Relaxed structures: Fd-3m LaNi2(100) on Fm-3m CaS(100)

5 cells of LaNi2(100) on 8 of CaS(100), with [031] along [001]; the film is strained by −1.2% and −1.2% in the plane and +1.8% along its normal. The learned potential PET-MAD placed the film on the substrate, for up to three pairs of terminations. DFT then relaxed up to 6 Å on each side of the interface, with the rest of the substrate held and the rest of the film rigid, and the same atoms of each slab alone.

The interface (56 Ca, 35 La, 70 Ni and 56 S atoms), relaxed in r2SCAN+rVV10:
217
Lattice="8.0386 8.0386 0 -8.0386 8.0386 0 0 0 44.8" pbc="T T F"
S -2.006 2.008 6.78
S -6.026 6.027 6.78
S -2.006 6.027 6.78
S 2.013 6.027 6.78
S -6.026 10.046 6.78
S -2.007 10.046 6.78
S 2.013 10.046 6.78
S -2.006 14.066 6.78
Ca -4.016 4.017 6.861
Ca 0.003 4.017 6.861
Ca -8.035 8.036 6.861
Ca -4.016 8.036 6.861
Ca 0.003 8.036 6.861
Ca 4.023 8.036 6.861
Ca -4.016 12.055 6.861
Ca 0.003 12.055 6.861
Ca -2.007 2.009 9.62
Ca -6.027 6.028 9.62
Ca -2.007 6.028 9.62
Ca 2.012 6.028 9.62
Ca -6.027 10.047 9.62
Ca -2.007 10.047 9.62
Ca 2.012 10.047 9.62
Ca -2.007 14.067 9.62
S 0.001 -0.001 9.655
S -4.019 4.019 9.655
S 0 4.019 9.655
S 4.02 4.019 9.655
S -4.019 8.038 9.655
S 0 8.038 9.655
S 4.02 8.038 9.655
S 0.001 12.057 9.655
Ca 0 0 12.477
S -2.01 2.01 12.477
S 2.01 2.01 12.477
Ca -4.019 4.019 12.477
Ca 0 4.019 12.477
Ca 4.019 4.019 12.477
S -6.029 6.029 12.477
S -2.01 6.029 12.477
S 2.01 6.029 12.477
S 6.029 6.029 12.477
Ca -4.019 8.039 12.477
Ca 0 8.039 12.477
Ca 4.019 8.039 12.477
S -2.01 10.048 12.477
S 2.01 10.048 12.477
Ca 0 12.058 12.477
S 0 0 15.319
Ca -2.01 2.01 15.319
Ca 2.01 2.01 15.319
S -4.019 4.019 15.319
S 0 4.019 15.319
S 4.019 4.019 15.319
Ca -6.029 6.029 15.319
Ca -2.01 6.029 15.319
Ca 2.01 6.029 15.319
Ca 6.029 6.029 15.319
S -4.019 8.039 15.319
S 0 8.039 15.319
S 4.019 8.039 15.319
Ca -2.01 10.048 15.319
Ca 2.01 10.048 15.319
S 0 12.058 15.319
Ca 0 0 18.161
S -2.01 2.01 18.161
S 2.01 2.01 18.161
Ca -4.019 4.019 18.161
Ca 0 4.019 18.161
Ca 4.019 4.019 18.161
S -6.029 6.029 18.161
S -2.01 6.029 18.161
S 2.01 6.029 18.161
S 6.029 6.029 18.161
Ca -4.019 8.039 18.161
Ca 0 8.039 18.161
Ca 4.019 8.039 18.161
S -2.01 10.048 18.161
S 2.01 10.048 18.161
Ca 0 12.058 18.161
S -0.043 4.011 20.93
S -4.022 8.092 20.942
Ca 2.002 10.038 20.948
Ca 1.985 2.033 20.98
S 4.009 4.051 21.046
Ca -5.986 6.025 21.013
Ca 1.968 6.037 21.013
Ca -2.035 6.051 20.999
S -0.024 8.049 20.983
S 4.023 7.995 21.014
Ca 6.011 10.004 21.006
Ca -1.992 10.096 21.015
S 4.031 12.036 20.961
S 0.006 12.103 21.003
Ca -2.011 14.06 21.014
S 0 16.044 21.018
Ca -0.148 3.923 23.641
Ca -3.986 8.266 23.668
S 2.003 10.024 23.672
S 1.914 2.064 23.794
S -2.081 6.06 23.837
Ca -7.832 7.97 23.806
Ca -0.047 8.046 23.846
Ca 3.93 8.003 23.833
Ca 4.03 11.997 23.773
Ca 0.129 12.084 23.814
Ca 3.814 4.065 23.879
S 1.878 5.991 23.89
S -5.871 6.058 23.905
S 6.017 9.942 23.932
S -1.978 10.184 23.895
S -1.963 14.07 24.278
Ni 1.227 2.281 26
Ni -1.72 3.179 26.121
Ni 4.831 6.295 26.136
Ni 2.517 7.049 26.143
Ni 1.68 13.05 26.111
Ni -0.656 13.755 26.132
Ni -2.113 8.788 26.203
Ni -4.614 9.498 26.34
La -3.882 6.526 26.44
Ni 4.027 11.95 26.534
La 0.673 5.159 26.636
Ni 0.191 8.013 26.567
La 6.584 8.598 26.602
La 2.027 10.047 26.585
La -2.392 11.443 26.644
Ni 4.06 7.99 27.841
Ni 0.129 12.058 27.834
Ni 2.559 3.217 27.88
Ni 3.379 5.486 27.888
Ni -6.424 8.756 27.861
Ni 0.85 14.542 27.861
Ni -2.187 4.748 27.962
Ni -1.512 7.168 28.009
Ni -0.688 9.68 28.024
Ni 4.88 10.33 28.009
La -0.231 2.762 28.66
La -3.628 9.11 28.71
La -1.902 14.054 28.687
La 1.378 7.589 28.836
La 2.821 12.496 28.802
Ni 1.715 4.777 29.701
Ni -0.661 5.58 29.72
Ni -3.139 6.353 29.716
Ni -5.561 7.186 29.693
Ni -7.969 8.022 29.698
Ni 5.719 8.753 29.712
Ni 3.282 9.59 29.715
Ni 0.914 10.458 29.722
Ni -1.523 11.26 29.714
Ni -3.896 11.993 29.696
La -2.689 3.551 30.584
La -1.149 8.424 30.613
La -5.947 10.022 30.619
La 3.766 6.749 30.652
La 0.436 13.253 30.654
Ni -0.711 1.566 31.548
Ni 0.897 6.389 31.548
Ni -3.926 7.997 31.548
Ni 2.505 11.213 31.548
Ni -2.318 12.82 31.548
Ni 0.095 3.979 31.55
Ni -4.728 5.587 31.55
Ni 6.526 7.194 31.55
Ni 1.702 8.802 31.55
Ni -3.121 10.41 31.55
La 2.907 4.38 32.476
La -1.916 5.987 32.476
La -6.739 7.595 32.476
La 4.515 9.203 32.476
La -0.308 10.811 32.476
Ni 0.888 2.374 33.392
Ni -1.514 3.176 33.396
Ni -3.935 3.982 33.392
Ni 4.916 6.391 33.396
Ni 2.496 7.197 33.392
Ni 0.093 7.999 33.396
Ni -2.327 8.805 33.392
Ni -4.73 9.607 33.396
Ni 1.701 12.822 33.396
Ni -0.72 13.628 33.392
La 0.498 5.187 34.291
La -4.326 6.795 34.291
La 6.928 8.402 34.291
La 2.105 10.01 34.291
La -2.718 11.618 34.291
Ni 2.491 3.137 35.251
Ni -2.333 4.745 35.251
Ni 3.319 5.628 35.251
Ni -1.504 7.236 35.251
Ni 4.098 7.96 35.251
Ni -6.327 8.844 35.251
Ni -0.725 9.568 35.251
Ni 4.927 10.451 35.251
Ni 0.104 12.059 35.251
Ni 0.883 14.391 35.251
La -0.309 2.771 36.157
La 1.299 7.594 36.157
La -3.524 9.202 36.157
La 2.907 12.417 36.157
La -1.917 14.025 36.157
Ni -0.744 5.602 36.946
Ni -5.567 7.209 36.946
Ni 5.687 8.817 36.946
Ni 0.864 10.425 36.946
Ni -3.959 12.032 36.946
Ni 1.73 4.772 36.954
Ni -3.093 6.38 36.954
Ni -7.916 7.988 36.954
Ni 3.338 9.595 36.954
Ni -1.486 11.203 36.954
La -2.71 3.583 38.066
La 3.72 6.799 38.066
La -1.103 8.406 38.066
La -5.926 10.014 38.066
La 0.505 13.23 38.066

The strained slab of Fd-3m LaNi2(100) alone (35 La and 70 Ni atoms), relaxed in r2SCAN+rVV10:
105
Lattice="8.0386 8.0386 0 -8.0386 8.0386 0 0 0 25.6" pbc="T T F"
Ni 0.911 2.367 6.944
Ni -1.543 3.179 6.944
Ni -3.914 3.971 6.944
La 0.489 5.184 6.886
Ni 4.887 6.388 6.943
La -4.338 6.794 6.903
Ni 2.517 7.192 6.942
Ni 0.061 7.999 6.943
La 6.914 8.403 6.895
Ni -2.306 8.802 6.944
Ni -4.758 9.611 6.944
La 2.091 10.008 6.876
La -2.723 11.615 6.876
Ni 1.672 12.816 6.945
Ni -0.695 13.618 6.944
Ni 2.519 3.244 8.512
Ni -2.304 4.852 8.509
Ni 3.275 5.516 8.511
Ni -1.548 7.124 8.508
Ni 4.13 8.065 8.51
Ni -6.369 8.73 8.508
Ni -0.694 9.674 8.51
Ni 4.887 10.338 8.512
Ni 0.062 11.945 8.51
Ni 0.914 14.495 8.509
La -0.314 2.775 9.306
La 1.294 7.598 9.303
La -3.53 9.211 9.306
La 2.9 12.41 9.307
La -1.927 14.023 9.304
Ni 1.678 4.787 10.282
Ni -0.706 5.583 10.281
Ni -3.145 6.394 10.28
Ni -5.527 7.188 10.279
Ni -7.966 7.999 10.28
Ni 5.729 8.796 10.28
Ni 3.29 9.607 10.283
Ni 0.902 10.403 10.282
Ni -1.535 11.216 10.283
Ni -3.922 12.013 10.284
La -2.725 3.576 11.2
La 3.703 6.791 11.199
La -1.12 8.396 11.199
La -5.944 10.004 11.199
La 0.489 13.223 11.198
Ni -0.718 1.566 12.121
Ni 0.087 3.978 12.123
Ni -4.736 5.586 12.123
Ni 0.889 6.389 12.121
Ni 6.518 7.194 12.123
Ni -3.934 7.996 12.121
Ni 1.695 8.801 12.123
Ni -3.129 10.409 12.123
Ni 2.497 11.212 12.121
Ni -2.326 12.82 12.121
La 2.899 4.379 13.049
La -1.924 5.987 13.049
La -6.747 7.594 13.049
La 4.507 9.202 13.049
La -0.316 10.81 13.049
Ni 0.88 2.373 13.965
Ni -1.522 3.175 13.968
Ni -3.943 3.981 13.965
Ni 4.909 6.391 13.968
Ni 2.488 7.197 13.965
Ni 0.085 7.998 13.968
Ni -2.335 8.804 13.965
Ni -4.738 9.606 13.968
Ni 1.693 12.821 13.968
Ni -0.727 13.627 13.965
La 0.49 5.186 14.864
La -4.333 6.794 14.864
La 6.921 8.402 14.864
La 2.097 10.009 14.864
La -2.726 11.617 14.864
Ni 2.483 3.136 15.824
Ni -2.34 4.744 15.824
Ni 3.311 5.627 15.824
Ni -1.512 7.235 15.824
Ni 4.09 7.96 15.824
Ni -6.335 8.843 15.824
Ni -0.733 9.567 15.824
Ni 4.919 10.451 15.824
Ni 0.096 12.058 15.824
Ni 0.875 14.39 15.824
La -0.317 2.77 16.73
La 1.291 7.593 16.73
La -3.532 9.201 16.73
La 2.899 12.416 16.73
La -1.924 14.024 16.73
Ni 1.722 4.771 17.527
Ni -0.751 5.601 17.519
Ni -3.101 6.379 17.527
Ni -5.575 7.209 17.519
Ni -7.924 7.987 17.527
Ni 5.679 8.816 17.519
Ni 3.33 9.595 17.527
Ni 0.856 10.424 17.519
Ni -1.493 11.202 17.527
Ni -3.967 12.032 17.519
La -2.718 3.582 18.638
La 3.713 6.798 18.638
La -1.111 8.406 18.638
La -5.934 10.013 18.638
La 0.497 13.229 18.638

The interface (56 Ca, 35 La, 70 Ni and 56 S atoms), relaxed in r2SCAN+rVV10:
217
Lattice="8.0386 8.0386 0 -8.0386 8.0386 0 0 0 46.08" pbc="T T F"
S -2.006 2.008 6.772
S -6.026 6.027 6.772
S -2.006 6.027 6.772
S 2.013 6.027 6.772
S -6.026 10.046 6.772
S -2.007 10.046 6.772
S 2.013 10.046 6.772
S -2.006 14.066 6.772
Ca -4.016 4.017 6.853
Ca 0.003 4.017 6.853
Ca -8.035 8.036 6.853
Ca -4.016 8.036 6.853
Ca 0.003 8.036 6.853
Ca 4.023 8.036 6.853
Ca -4.016 12.055 6.853
Ca 0.003 12.055 6.853
S 0.001 -0.001 9.647
Ca -2.007 2.009 9.612
S -4.019 4.019 9.647
S 0 4.019 9.647
S 4.02 4.019 9.647
Ca -6.027 6.028 9.612
Ca -2.007 6.028 9.612
Ca 2.012 6.028 9.612
S -4.019 8.038 9.647
S 0 8.038 9.647
S 4.02 8.038 9.647
Ca -6.027 10.047 9.612
Ca -2.007 10.047 9.612
Ca 2.012 10.047 9.612
S 0.001 12.057 9.647
Ca -2.007 14.067 9.612
Ca 0 0 12.469
S -2.01 2.01 12.469
S 2.01 2.01 12.469
Ca -4.019 4.019 12.469
Ca 0 4.019 12.469
Ca 4.019 4.019 12.469
S -6.029 6.029 12.469
S -2.01 6.029 12.469
S 2.01 6.029 12.469
S 6.029 6.029 12.469
Ca -4.019 8.039 12.469
Ca 0 8.039 12.469
Ca 4.019 8.039 12.469
S -2.01 10.048 12.469
S 2.01 10.048 12.469
Ca 0 12.058 12.469
S 0 0 15.311
Ca -2.01 2.01 15.311
Ca 2.01 2.01 15.311
S -4.019 4.019 15.311
S 0 4.019 15.311
S 4.019 4.019 15.311
Ca -6.029 6.029 15.311
Ca -2.01 6.029 15.311
Ca 2.01 6.029 15.311
Ca 6.029 6.029 15.311
S -4.019 8.039 15.311
S 0 8.039 15.311
S 4.019 8.039 15.311
Ca -2.01 10.048 15.311
Ca 2.01 10.048 15.311
S 0 12.058 15.311
Ca 0 0 18.154
S -2.01 2.01 18.154
S 2.01 2.01 18.154
Ca -4.019 4.019 18.154
Ca 0 4.019 18.154
Ca 4.019 4.019 18.154
S -6.029 6.029 18.154
S -2.01 6.029 18.154
S 2.01 6.029 18.154
S 6.029 6.029 18.154
Ca -4.019 8.039 18.154
Ca 0 8.039 18.154
Ca 4.019 8.039 18.154
S -2.01 10.048 18.154
S 2.01 10.048 18.154
Ca 0 12.058 18.154
Ca -1.995 2.003 20.924
Ca 2.012 2.013 20.885
S -0.006 4.052 20.938
S 4.022 4.04 20.961
Ca -2 6.05 21.012
Ca 2.008 6.063 20.994
S -4.025 8.009 20.991
S 0.006 8.071 21.048
S 4.013 8.059 21.018
Ca 2.005 10.037 20.991
Ca -2.016 10.052 21.022
S 3.993 12.057 20.988
Ca -2.006 14.052 21.023
Ca 1.995 14.062 21.028
S 0.002 16.042 20.964
S 0.033 12.036 21.099
S 1.959 2.014 23.541
S -1.971 2.008 23.641
Ca -3.949 4.062 23.738
Ca 0.02 4.103 23.718
Ca 3.995 4.042 23.802
S 1.977 6.129 23.816
Ca -4.049 8.004 23.818
S -2.052 10.021 23.819
Ca -0.007 16.025 23.787
S -2.015 6.013 23.894
Ca 4.071 8.044 23.889
S -1.99 14.062 23.888
Ca -0.082 8.093 23.983
Ca -0.023 12.002 24.036
S 2.001 14.046 24.105
S 2.141 10.087 24.468
Ni -2.037 5.328 26.018
Ni -6.287 6.96 26.166
Ni 0.843 9.843 26.339
La -6.124 9.948 26.327
La -1.937 2.574 26.433
Ni 3.229 9.192 26.447
Ni -4.149 11.864 26.658
La 1.745 6.636 26.762
La -2.284 10.126 26.854
La 2.509 12.192 26.945
La -2.158 13.632 26.942
La -3.738 7.081 27.737
Ni -0.536 8.645 27.911
Ni 0.001 11.643 27.883
Ni -1.202 6.401 28.016
Ni 4.088 7.558 28.105
Ni 0.785 13.964 28.077
Ni -2.613 4.298 28.212
Ni -6.22 8.214 28.278
Ni 4.609 9.978 28.275
Ni 3.326 5.196 28.362
Ni -5.22 10.666 28.468
La 7.1 8.114 28.819
La 0.425 4.346 28.924
La 1.898 9.395 29.03
Ni -2.234 8.24 29.828
Ni 1.602 12.235 29.833
Ni -0.775 13.215 29.815
Ni -1.56 2.641 29.915
Ni 5.031 6.032 29.903
Ni 0.137 7.327 29.916
Ni -4.516 8.972 29.948
Ni 3.901 11.56 29.929
Ni 0.951 1.804 29.975
Ni 2.482 6.685 29.987
La -0.827 10.495 30.391
La -2.144 5.506 30.647
La -6.391 6.897 30.627
La 3.285 3.784 30.698
La 4.527 8.671 30.831
Ni -0.657 1.008 31.705
Ni 0.116 3.472 31.717
Ni 0.908 5.792 31.693
Ni 6.638 6.719 31.669
Ni 1.642 8.283 31.742
Ni 2.402 10.653 31.701
Ni -4.749 4.997 31.773
Ni -3.861 7.437 31.756
Ni -3.08 9.822 31.785
Ni -2.258 12.4 31.77
La -2.703 3.04 32.627
La 3.728 6.255 32.627
La -1.095 7.863 32.627
La -5.918 9.47 32.627
La 0.513 12.686 32.627
Ni 1.695 4.256 33.529
Ni -0.67 5.046 33.529
Ni -3.128 5.864 33.529
Ni -5.493 6.654 33.529
Ni 5.761 8.262 33.529
Ni 3.303 9.08 33.529
Ni 0.938 9.869 33.529
Ni -1.521 10.687 33.529
Ni -3.886 11.477 33.529
Ni 0.087 15.511 33.529
La -0.287 2.245 34.5
La 1.321 7.068 34.5
La -3.502 8.676 34.5
La 2.929 11.892 34.5
La -1.894 13.499 34.5
Ni 2.547 2.708 35.277
Ni -2.276 4.316 35.277
Ni 3.305 4.982 35.286
Ni -1.518 6.59 35.286
Ni 4.154 7.531 35.277
Ni -6.341 8.197 35.286
Ni -0.669 9.139 35.277
Ni 4.913 9.805 35.286
Ni 0.09 11.413 35.286
Ni 0.939 13.962 35.277
Ni 0.979 1.823 36.909
Ni -1.554 2.675 36.917
Ni 4.877 5.89 36.917
Ni 2.587 6.646 36.909
Ni 0.054 7.498 36.917
Ni -2.236 8.254 36.909
Ni -4.769 9.105 36.917
Ni 4.195 11.469 36.909
Ni 1.661 12.321 36.917
Ni -0.628 13.077 36.909
La 0.512 4.679 36.967
La -4.311 6.286 36.967
La 6.943 7.894 36.967
La 2.119 9.502 36.967
La -2.704 11.11 36.967
Ni -0.226 2.414 38.848
Ni 1.381 7.237 38.848
Ni -3.442 8.845 38.848
Ni 2.989 12.06 38.848
Ni -1.834 13.668 38.848
La -2.768 2.924 39.315
La 3.662 6.139 39.315
La -1.161 7.747 39.315
La -5.984 9.354 39.315
La 0.447 12.57 39.315

The strained slab of Fd-3m LaNi2(100) alone (35 La and 70 Ni atoms), relaxed in r2SCAN+rVV10:
105
Lattice="8.0386 8.0386 0 -8.0386 8.0386 0 0 0 26.88" pbc="T T F"
La 1.539 2.371 6.674
La -2.766 3.092 6.771
La 1.32 12.217 6.798
Ni 3.44 3.748 7.242
Ni -6.223 6.822 7.232
Ni -0.649 4.722 7.442
Ni 3.222 9.297 7.416
Ni 0.868 9.833 7.367
La 1.481 6.918 7.469
La -2.895 9.42 8.035
La -2.339 13.288 8.055
Ni -1.341 6.549 8.921
Ni 4.036 7.569 8.938
Ni -6.166 8.41 8.889
Ni -0.609 8.855 8.934
Ni -0.202 11.481 8.913
Ni 0.639 13.835 8.923
Ni 3.264 5.24 9.025
Ni -2.293 4.161 9.089
La -4.31 6.069 9.149
La 7.144 8.352 9.129
Ni 4.907 9.929 9.07
Ni -5.357 10.63 9.111
La 0.591 4.399 9.699
La 2.094 9.75 9.774
Ni -2.361 8.141 10.625
Ni 0.971 1.793 10.745
Ni 4.988 6.002 10.7
Ni 2.469 6.731 10.719
Ni 0.166 7.419 10.705
Ni -4.61 8.933 10.68
Ni 1.65 12.36 10.681
Ni -0.837 13.184 10.666
Ni -1.456 2.594 10.794
Ni 4.081 11.559 10.763
La -0.736 10.406 11.345
La 3.378 3.727 11.413
La -6.733 7.035 11.463
La -1.928 5.495 11.556
La 4.611 8.623 11.573
Ni -0.65 1.006 12.495
Ni 0.181 3.458 12.515
Ni -4.747 5.085 12.476
Ni 0.958 5.824 12.489
Ni 6.589 6.71 12.483
Ni -3.936 7.409 12.468
Ni 1.675 8.313 12.501
Ni 2.46 10.688 12.525
Ni -3.114 9.79 12.566
Ni -2.276 12.37 12.578
La -2.702 3.043 13.42
La 3.729 6.259 13.42
La -1.094 7.866 13.42
La -5.917 9.474 13.42
La 0.514 12.69 13.42
Ni 1.696 4.26 14.322
Ni -0.669 5.05 14.322
Ni -3.127 5.868 14.322
Ni -5.492 6.658 14.322
Ni 5.762 8.265 14.322
Ni 3.304 9.083 14.322
Ni 0.939 9.873 14.322
Ni -1.519 10.691 14.322
Ni -3.885 11.481 14.322
Ni 0.088 15.514 14.322
La -0.286 2.249 15.293
La 1.322 7.072 15.293
La -3.501 8.68 15.293
La 2.93 11.895 15.293
La -1.893 13.503 15.293
Ni 2.548 2.712 16.07
Ni -2.275 4.32 16.07
Ni 3.306 4.986 16.079
Ni -1.517 6.593 16.079
Ni 4.156 7.535 16.07
Ni -6.34 8.201 16.079
Ni -0.668 9.143 16.07
Ni 4.914 9.809 16.079
Ni 0.091 11.416 16.079
Ni 0.94 13.966 16.07
Ni 0.98 1.827 17.702
Ni -1.553 2.678 17.71
Ni 4.878 5.894 17.71
Ni 2.588 6.65 17.702
Ni 0.055 7.502 17.71
Ni -2.235 8.258 17.702
Ni -4.768 9.109 17.71
Ni 4.196 11.473 17.702
Ni 1.663 12.325 17.71
Ni -0.627 13.081 17.702
La 0.513 4.682 17.76
La -4.31 6.29 17.76
La 6.944 7.898 17.76
La 2.121 9.506 17.76
La -2.703 11.113 17.76
Ni -0.225 2.417 19.641
Ni 1.383 7.241 19.641
Ni -3.441 8.848 19.641
Ni 2.99 12.064 19.641
Ni -1.833 13.672 19.641
La -2.767 2.927 20.108
La 3.663 6.143 20.108
La -1.16 7.75 20.108
La -5.983 9.358 20.108
La 0.448 12.574 20.108

The interface (56 Ca, 35 La, 70 Ni and 56 S atoms), relaxed in r2SCAN+rVV10:
217
Lattice="8.0386 8.0386 0 -8.0386 8.0386 0 0 0 44.8" pbc="T T F"
S -2.006 2.008 6.572
S -6.026 6.027 6.572
S -2.006 6.027 6.572
S 2.013 6.027 6.572
S -6.026 10.046 6.572
S -2.007 10.046 6.572
S 2.013 10.046 6.572
S -2.006 14.066 6.572
Ca -4.016 4.017 6.654
Ca 0.003 4.017 6.654
Ca -8.035 8.036 6.654
Ca -4.016 8.036 6.654
Ca 0.003 8.036 6.654
Ca 4.023 8.036 6.654
Ca -4.016 12.055 6.654
Ca 0.003 12.055 6.654
S 0.001 -0.001 9.447
Ca -2.007 2.009 9.412
S -4.019 4.019 9.447
S 0 4.019 9.447
S 4.02 4.019 9.447
Ca -6.027 6.028 9.412
Ca -2.007 6.028 9.412
Ca 2.012 6.028 9.412
S -4.019 8.038 9.447
S 0 8.038 9.447
S 4.02 8.038 9.447
Ca -6.027 10.047 9.412
Ca -2.007 10.047 9.412
Ca 2.012 10.047 9.412
S 0.001 12.057 9.447
Ca -2.007 14.067 9.412
Ca 0 0 12.27
S -2.01 2.01 12.27
S 2.01 2.01 12.27
Ca -4.019 4.019 12.27
Ca 0 4.019 12.27
Ca 4.019 4.019 12.27
S -6.029 6.029 12.27
S -2.01 6.029 12.27
S 2.01 6.029 12.27
S 6.029 6.029 12.27
Ca -4.019 8.039 12.27
Ca 0 8.039 12.27
Ca 4.019 8.039 12.27
S -2.01 10.048 12.27
S 2.01 10.048 12.27
Ca 0 12.058 12.27
S 0 0 15.112
Ca -2.01 2.01 15.112
Ca 2.01 2.01 15.112
S -4.019 4.019 15.112
S 0 4.019 15.112
S 4.019 4.019 15.112
Ca -6.029 6.029 15.112
Ca -2.01 6.029 15.112
Ca 2.01 6.029 15.112
Ca 6.029 6.029 15.112
S -4.019 8.039 15.112
S 0 8.039 15.112
S 4.019 8.039 15.112
Ca -2.01 10.048 15.112
Ca 2.01 10.048 15.112
S 0 12.058 15.112
Ca 0 0 17.954
S -2.01 2.01 17.954
S 2.01 2.01 17.954
Ca -4.019 4.019 17.954
Ca 0 4.019 17.954
Ca 4.019 4.019 17.954
S -6.029 6.029 17.954
S -2.01 6.029 17.954
S 2.01 6.029 17.954
S 6.029 6.029 17.954
Ca -4.019 8.039 17.954
Ca 0 8.039 17.954
Ca 4.019 8.039 17.954
S -2.01 10.048 17.954
S 2.01 10.048 17.954
Ca 0 12.058 17.954
Ca 1.956 2.024 20.741
S 4 4.001 20.732
S -3.99 8.067 20.73
Ca -1.945 10.045 20.748
Ca -2.017 2.035 20.84
S -4.008 4.043 20.794
Ca -1.946 6.042 20.815
Ca 1.953 6.025 20.816
Ca -6.021 6.063 20.76
S 4.014 8.024 20.793
S 8.001 8.046 20.779
Ca 2.02 10.032 20.843
S 0.046 12.062 20.788
Ca -2.01 14.042 20.759
S -0.023 4.015 20.864
S 0.027 8.05 20.864
Ca 3.994 3.993 23.436
Ca -3.97 8.085 23.432
S 1.958 1.997 23.522
S -1.94 10.085 23.542
Ca -4.065 4.138 23.56
S -5.991 6.171 23.553
Ca 4.072 7.936 23.558
Ca 7.912 7.938 23.572
Ca 0.143 12.18 23.597
S -2.033 13.952 23.551
S 2.01 5.99 23.703
S -1.997 6.08 23.705
S 5.916 10.008 23.799
S 2.133 10.101 23.787
Ca -0.113 3.948 24.123
Ca 0.126 8.121 24.14
La -5.993 9.332 26.259
La -2.031 10.769 26.298
La 4.008 10.055 26.522
La 2.686 5.773 26.559
La -2.672 6.287 26.563
Ni 0.624 3.404 27.512
Ni -0.662 8.614 27.518
Ni -1.972 3.904 27.637
Ni -4.445 4.607 27.632
Ni 4.408 7.442 27.639
Ni 1.934 8.123 27.625
Ni 1.142 13.657 27.684
Ni -1.238 14.394 27.691
La 6.935 9.051 27.799
Ni -3.063 9.229 27.768
Ni -5.016 10.836 27.777
La 1.109 10.97 27.893
La -0.004 5.994 28.467
La -5.012 7.486 28.659
La -3.092 12.564 28.708
Ni 3.542 8.964 29.338
Ni 4.436 11.104 29.337
Ni 1.231 1.652 29.371
Ni -1.285 10.351 29.386
Ni -0.44 12.799 29.418
Ni 0.383 15.278 29.407
Ni 2 4.169 29.468
Ni -2.843 5.521 29.46
Ni 2.799 6.501 29.467
Ni -2.051 7.84 29.458
La -0.876 3.455 30.227
La 0.812 8.535 30.24
La 5.646 7.142 30.255
La 2.35 12.939 30.263
La -4.048 10.01 30.401
Ni -0.396 0.817 31.216
Ni 5.2 9.659 31.239
Ni 2.776 10.403 31.23
Ni 0.348 11.197 31.216
Ni 3.614 4.86 31.275
Ni 1.159 5.637 31.272
Ni -1.21 6.37 31.266
Ni -3.668 7.15 31.263
Ni -6.063 7.981 31.275
Ni -2.027 12.067 31.289
La 1.582 2.792 32.152
La -3.241 4.4 32.152
La 3.19 7.616 32.152
La -1.634 9.223 32.152
La -0.026 14.047 32.152
Ni -1.232 2.39 33.077
Ni -0.427 4.803 33.079
Ni 5.199 5.606 33.077
Ni -5.25 6.411 33.079
Ni 0.376 7.213 33.077
Ni 6.004 8.018 33.079
Ni -4.447 8.821 33.077
Ni 1.181 9.626 33.079
Ni -3.642 11.234 33.079
Ni 1.983 12.037 33.077
La 2.389 5.202 34.011
La -2.434 6.81 34.011
La -7.258 8.418 34.011
La 3.997 10.025 34.011
La -0.827 11.633 34.011
Ni 0.347 3.203 34.917
Ni -2.009 3.989 34.916
Ni -4.476 4.81 34.917
Ni 4.422 7.204 34.916
Ni 1.954 8.026 34.917
Ni -0.402 8.812 34.916
Ni -2.869 9.633 34.917
Ni -5.225 10.419 34.916
Ni 1.206 13.635 34.916
Ni -1.261 14.457 34.917
La -0.022 6.008 35.872
La -4.846 7.615 35.872
La 6.409 9.223 35.872
La 1.585 10.831 35.872
La -3.238 12.438 35.872
Ni 1.205 1.651 36.669
Ni 1.963 3.928 36.669
Ni -2.86 5.536 36.669
Ni 2.813 6.474 36.669
Ni -2.01 8.082 36.669
Ni 3.571 8.751 36.669
Ni -1.252 10.359 36.669
Ni 4.421 11.297 36.669
Ni -0.402 12.905 36.669
Ni 0.356 15.182 36.669
Ni -0.423 0.778 38.236
La -0.817 3.592 38.218
Ni 3.584 4.797 38.234
Ni 1.185 5.601 38.236
Ni -1.239 6.405 38.234
La 5.613 6.807 38.218
Ni -3.638 7.209 38.236
Ni -6.062 8.013 38.234
La 0.79 8.415 38.218
Ni 5.192 9.62 38.234
La -4.033 10.023 38.218
Ni 2.793 10.425 38.236
Ni 0.369 11.228 38.234
Ni -2.03 12.032 38.236
La 2.398 13.238 38.218
